Relaxed crystal structures

Mn2CoSi3 (P63/mcm), relaxed in r2SCAN:
{"group": "P6_3/mcm", "cell": {"a": 4.841, "c": 7.083}, "sites": [["Mn", "4d", "1/3", "2/3", 0], ["Co", "2b", 0, 0, 0], ["Si", "6g", 0.3152, 0, 0.25]]}

Mn2CoSi3 (P212121), relaxed in r2SCAN:
{"group": "P2_12_12_1", "cell": {"a": 4.505, "b": 13.451, "c": 4.495}, "sites": [["Mn", "4a", 0.1468, 0.0482, 0.1479], ["Co", "4a", 0.1471, 0.3807, 0.1331], ["Mn", "4a", 0.1214, 0.7107, 0.1377], ["Si", "4a", 0.8627, 0.2787, 0.8487], ["Si", "4a", 0.8336, 0.6161, 0.8341], ["Si", "4a", 0.8428, 0.9491, 0.8524]]}

Mn2CoSi3 (P21), relaxed in r2SCAN:
{"group": "P2_1", "cell": {"a": 40.461, "b": 4.503, "c": 4.5, "beta": 90.06}, "sites": [["Co", "2a", 0.0154, 0.1473, 0.8943], ["Co", "2a", 0.0377, 0.8606, 0.3945], ["Co", "2a", 0.0685, 0.3604, 0.6068], ["Co", "2a", 0.0911, 0.6485, 0.1094], ["Co", "2a", 0.1218, 0.143, 0.8923], ["Co", "2a", 0.1452, 0.8606, 0.4006], ["Mn", "2a", 0.1768, 0.3634, 0.6177], ["Mn", "2a", 0.2006, 0.6339, 0.1103], ["Mn", "2a", 0.2318, 0.1383, 0.8911], ["Mn", "2a", 0.2572, 0.8617, 0.3894], ["Mn", "2a", 0.289, 0.3614, 0.607], ["Mn", "2a", 0.314, 0.6373, 0.1072], ["Mn", "2a", 0.3456, 0.1376, 0.8902], ["Mn", "2a", 0.3707, 0.8616, 0.3905], ["Mn", "2a", 0.4024, 0.3615, 0.6079], ["Mn", "2a", 0.4275, 0.6375, 0.1081], ["Mn", "2a", 0.4591, 0.1375, 0.8911], ["Mn", "2a", 0.4842, 0.8616, 0.3913], ["Si", "2a", 0.0165, 0.346, 0.4071], ["Si", "2a", 0.0366, 0.6614, 0.9079], ["Si", "2a", 0.0697, 0.1624, 0.0939], ["Si", "2a", 0.0896, 0.846, 0.5953], ["Si", "2a", 0.1226, 0.3467, 0.4092], ["Si", "2a", 0.1429, 0.6631, 0.913], ["Si", "2a", 0.1769, 0.1489, 0.1014], ["Si", "2a", 0.1991, 0.8412, 0.5956], ["Si", "2a", 0.2342, 0.3456, 0.4048], ["Si", "2a", 0.2555, 0.6526, 0.904], ["Si", "2a", 0.2905, 0.1528, 0.0923], ["Si", "2a", 0.3123, 0.846, 0.593], ["Si", "2a", 0.3474, 0.346, 0.4043], ["Si", "2a", 0.3691, 0.653, 0.9049], ["Si", "2a", 0.4041, 0.1529, 0.0935], ["Si", "2a", 0.4258, 0.846, 0.5937], ["Si", "2a", 0.4608, 0.3461, 0.4055], ["Si", "2a", 0.4825, 0.6529, 0.9057]]}

Mn2CoSi3 (Pnma), relaxed in r2SCAN:
{"group": "Pnma", "cell": {"a": 5.551, "b": 8.699, "c": 6.2}, "sites": [["Co", "4c", 0.0104, 0.25, 0.1854], ["Mn", "8d", 0.0066, 0.5844, 0.1943], ["Si", "4c", 0.1841, 0.25, 0.5366], ["Si", "8d", 0.1795, 0.5922, 0.5644]]}

Mn2CoSi3 (P3), relaxed in r2SCAN:
{"group": "P3", "cell": {"a": 6.35, "c": 23.468}, "sites": [["Co", "1a", 0, 0, 0.0445], ["Co", "1c", "2/3", "1/3", 0.1554], ["Co", "1b", "1/3", "2/3", 0.2598], ["Co", "3d", 0.3535, 0.4213, 0.0923], ["Co", "3d", 0.0255, 0.761, 0.1988], ["Co", "3d", 0.6928, 0.0959, 0.306], ["Mn", "1a", 0, 0, 0.3695], ["Mn", "1c", "2/3", "1/3", 0.4792], ["Mn", "1b", "1/3", "2/3", 0.5935], ["Mn", "3d", 0.3483, 0.426, 0.416], ["Mn", "3d", 0.0191, 0.7611, 0.5299], ["Mn", "3d", 0.6857, 0.0948, 0.6431], ["Mn", "1a", 0, 0, 0.707], ["Mn", "1c", "2/3", "1/3", 0.8201], ["Mn", "1b", "1/3", "2/3", 0.935], ["Mn", "3d", 0.3529, 0.4286, 0.7568], ["Mn", "3d", 0.0196, 0.7622, 0.8702], ["Mn", "3d", 0.6811, 0.0946, 0.9826], ["Si", "1a", 0, 0, 0.2698], ["Si", "1c", "2/3", "1/3", 0.0598], ["Si", "1b", "1/3", "2/3", 0.1633], ["Si", "3d", 0.2898, 0.8949, 0.0175], ["Si", "3d", 0.9576, 0.2312, 0.1245], ["Si", "3d", 0.6239, 0.5638, 0.2307], ["Si", "1a", 0, 0, 0.6071], ["Si", "1c", "2/3", "1/3", 0.3781], ["Si", "1b", "1/3", "2/3", 0.4934], ["Si", "3d", 0.2953, 0.8997, 0.3366], ["Si", "3d", 0.9606, 0.2309, 0.4507], ["Si", "3d", 0.6272, 0.562, 0.5636], ["Si", "1a", 0, 0, 0.9473], ["Si", "1c", "2/3", "1/3", 0.7203], ["Si", "1b", "1/3", "2/3", 0.8344], ["Si", "3d", 0.2939, 0.896, 0.6772], ["Si", "3d", 0.9606, 0.2286, 0.7907], ["Si", "3d", 0.6275, 0.5622, 0.9036]]}

Mn2CoSi3 (P3), relaxed in r2SCAN:
{"group": "P3", "cell": {"a": 6.327, "c": 7.832}, "sites": [["Mn", "1a", 0, 0, 0.139], ["Mn", "1c", "2/3", "1/3", 0.4902], ["Co", "1b", "1/3", "2/3", 0.8253], ["Co", "3d", 0.3604, 0.4325, 0.296], ["Mn", "3d", 0.0076, 0.7538, 0.6254], ["Mn", "3d", 0.6893, 0.0995, 0.9612], ["Si", "1a", 0, 0, 0.8504], ["Si", "1c", "2/3", "1/3", 0.1926], ["Si", "1b", "1/3", "2/3", 0.5229], ["Si", "3d", 0.2938, 0.8916, 0.0663], ["Si", "3d", 0.9647, 0.2279, 0.3873], ["Si", "3d", 0.621, 0.5721, 0.7272]]}

Mn2CoSi3 (P21), relaxed in r2SCAN:
{"group": "P2_1", "cell": {"a": 6.343, "b": 4.5, "c": 19.147, "beta": 90.01}, "sites": [["Mn", "2a", 0.1233, 0, 0.2396], ["Mn", "2a", 0.1247, -0.001, 0.5797], ["Mn", "2a", 0.2359, 0.779, 0.3731], ["Mn", "2a", 0.2368, 0.7805, 0.7145], ["Mn", "2a", 0.2638, 0.279, 0.4565], ["Mn", "2a", 0.2627, 0.2787, 0.7963], ["Mn", "2a", 0.3755, 0.4998, 0.5903], ["Mn", "2a", 0.3759, 0.5029, 0.2501], ["Co", "2a", 0.1287, 0.9986, 0.9148], ["Co", "2a", 0.2315, 0.7792, 0.0391], ["Co", "2a", 0.2687, 0.279, 0.1209], ["Co", "2a", 0.3718, 0.4884, 0.9263], ["Si", "2a", 0.0291, 0.4843, 0.8817], ["Si", "2a", 0.0296, 0.482, 0.5421], ["Si", "2a", 0.0322, 0.4838, 0.2004], ["Si", "2a", 0.1232, 0.297, 0.0106], ["Si", "2a", 0.1241, 0.2919, 0.3396], ["Si", "2a", 0.1256, 0.2912, 0.6801], ["Si", "2a", 0.3749, 0.7897, 0.8312], ["Si", "2a", 0.3748, 0.7914, 0.4899], ["Si", "2a", 0.3746, 0.7984, 0.1491], ["Si", "2a", 0.4692, 0.9794, 0.9594], ["Si", "2a", 0.4698, 0.984, 0.288], ["Si", "2a", 0.4699, 0.9831, 0.628]]}
